Relaxed surfaces of KRbCsSnBS5 (P-1)

Miller indices refer to the conventional cell with roughly a = 13.1 Å, b = 7.1 Å, c = 7.3 Å, alpha = 69.6°, beta = 112.5°, gamma = 97.0°. A slab's termination, or an adsorbate's site, needn't be the most stable one. Unless it was free, the lattice is the bulk crystal's, which may come from another functional.

A (10-1) slab (4 B, 4 Cs, 4 K, 4 Rb, 20 S and 4 Sn atoms), relaxed in r2SCAN+rVV10:
40
Lattice="6.9495 0 0 -0.9574 12.1978 0 0 0 28.3089" pbc="T T F"
S 5.778 9.761 8.256
S 2.341 5.332 8.585
Rb 2.646 8.602 8.639
K 5.471 0.532 8.764
Cs 5.848 5.803 9.095
B 2.308 3.753 9.38
S 0.703 2.867 9.757
S 1.781 11.446 10.035
S 3.774 2.874 10.053
Sn -0.5 10.12 10.475
Sn 1.966 1.251 11.129
S 0.867 8.339 11.479
S 4.742 8.46 11.691
S 5.712 12.055 11.731
B 6.264 7.498 12.029
Cs 2.764 5.498 12.343
S 6.278 5.874 12.736
Rb 5.669 2.722 13.017
K 2.918 10.751 13.073
S 2.441 1.728 13.378
S 1.28 8.742 14.931
K -0.155 11.917 15.236
Rb 5.002 7.748 15.292
S 4.392 4.595 15.573
Cs 0.957 4.972 15.966
B 4.406 2.971 16.28
S 5.928 2.009 16.618
S 4.001 10.612 16.578
S 2.854 2.13 16.83
Sn 1.755 9.218 17.18
Sn 4.221 0.35 17.834
S -0.053 7.596 18.256
S 0.982 11.221 18.274
S 3.018 7.602 18.552
B 1.413 6.717 18.929
Cs 4.823 4.666 19.214
K 5.199 9.937 19.545
Rb 1.075 1.868 19.67
S 1.38 5.137 19.724
S 4.892 0.708 20.053

A (100) slab (2 B, 2 Cs, 2 K, 2 Rb, 10 S and 2 Sn atoms), relaxed in r2SCAN+rVV10:
20
Lattice="6.9495 0 0 2.3391 6.8212 0 0 0 28.3372" pbc="T T F"
S 3.34 2.259 8.58
Cs 6.891 1.757 8.863
B 3.241 3.303 10.003
S 1.648 4.084 10.595
Rb 6.352 6.635 10.743
S 4.65 3.727 11.104
S 1.152 0.53 11.972
Sn 2.866 5.133 12.476
K 6.326 2.604 13.489
S 7.588 5.745 13.745
S 3.615 4.167 14.592
K 2.539 0.487 14.848
Sn 8.337 4.779 15.861
S 7.712 2.561 16.365
S 6.553 6.185 17.233
Rb 4.851 3.277 17.594
S 2.606 5.828 17.742
B 7.962 6.609 18.335
Cs 1.973 1.334 19.475
S 5.525 0.832 19.757

A (110) slab (4 B, 4 Cs, 4 K, 4 Rb, 20 S and 4 Sn atoms), relaxed in r2SCAN+rVV10 with the first 18 atoms held:
40
Lattice="7.2112 0 0 -0.4818 13.5816 0 0 0 26.0809" pbc="T T F"
S 5.02 9.939 10.717
B 1.808 11.858 10.692
S 0.015 3.546 11.072
S 2.703 13.332 11.104
Cs 6.807 0.035 11.806
Rb 3.6 2.926 11.81
S 0.062 7.171 11.784
S 1.701 10.404 11.832
K 3.483 7.47 12.035
K 6.824 4.762 14.046
S 1.395 1.829 14.249
S 3.034 5.062 14.297
Rb 6.707 9.307 14.271
Cs 3.501 12.198 14.275
S 3.081 8.687 15.009
S -0.089 12.483 14.977
B 1.289 0.375 15.389
S 5.287 2.294 15.364
S 6.514 4.714 8.293
Cs 2.043 2.041 8.386
K 4.648 7.498 8.382
S 0.76 8.019 8.437
Rb 4.497 12.251 8.577
S 5.522 1.806 8.986
S 0.853 11.673 9.139
B 6.343 3.306 9.478
S 3.072 5.279 9.702
Sn 0.798 5.855 9.878
Sn 0.072 9.384 10.304
Sn 3.025 2.849 15.777
Sn 2.299 6.378 16.203
S 0.024 6.954 16.378
B 3.965 8.927 16.603
S 2.243 0.56 16.942
S 4.785 10.427 17.095
Rb 5.329 13.563 17.504
S 2.336 4.214 17.644
K 5.66 4.735 17.699
Cs 1.053 10.192 17.695
S 3.793 7.519 17.788

A (210) slab (6 B, 6 Cs, 6 K, 6 Rb, 30 S and 6 Sn atoms), relaxed in r2SCAN+rVV10 with the first 22 atoms held:
60
Lattice="7.2112 0 0 -2.7361 17.5723 0 0 0 30.039" pbc="T T F"
Rb 2.199 13.02 12.716
Rb 1.346 3.056 12.796
S -1.427 12.189 13.206
Sn 5.013 9.655 13.54
Cs -1.008 15.744 13.684
S 2.766 10.033 14.102
S 5.019 7.068 14.186
S 2.614 15.779 14.441
K 1.229 7.266 14.522
S 6.352 1.21 14.73
B -0.447 11.851 14.719
S -0.553 10.099 15.309
B 3.51 17.031 15.32
K 4.57 4.043 15.517
S 0.449 13.103 15.598
S 3.033 1.276 15.937
S 0.78 4.241 15.853
Cs 4.071 13.137 16.355
Sn 0.786 1.654 16.499
S 4.49 16.692 16.833
Rb 4.453 8.253 17.243
Rb 0.864 15.862 17.323
S 3.466 16.105 8.114
Rb 0.277 17.54 8.258
Cs -0.077 3.899 9.048
S 2.81 11.93 9.283
Sn 2.48 14.232 9.44
S 3.263 2.956 9.725
B 4.241 16.555 9.752
K -1.268 12.213 10.016
S 0.461 0.571 10.121
S 4.246 5.957 10.054
S 0.377 14.916 10.213
B 4.104 4.213 10.664
K 2.279 8.876 10.936
S 4.143 15.21 11.004
S 5.699 9.039 11.31
S 0.841 6.106 11.601
Cs 4.601 0.431 11.883
Sn 5.746 6.482 11.939
S 5.001 3.915 12.24
S 0.798 7.394 17.799
Sn 0.053 4.827 18.1
Cs 1.198 10.878 18.156
S 4.958 5.203 18.438
S 0.1 2.27 18.729
S -1.08 13.671 19.035
K 3.52 2.433 19.103
B 1.695 7.096 19.375
S 2.686 13.965 19.826
S 5.338 10.738 19.918
S 1.553 5.352 19.985
K 4.331 16.668 20.022
S 2.536 8.353 20.314
B -1.178 12.326 20.287
Sn 0.583 14.649 20.599
S 0.253 16.951 20.756
Cs 5.876 7.41 20.991
Rb 2.786 11.341 21.781
S -0.403 12.777 21.925
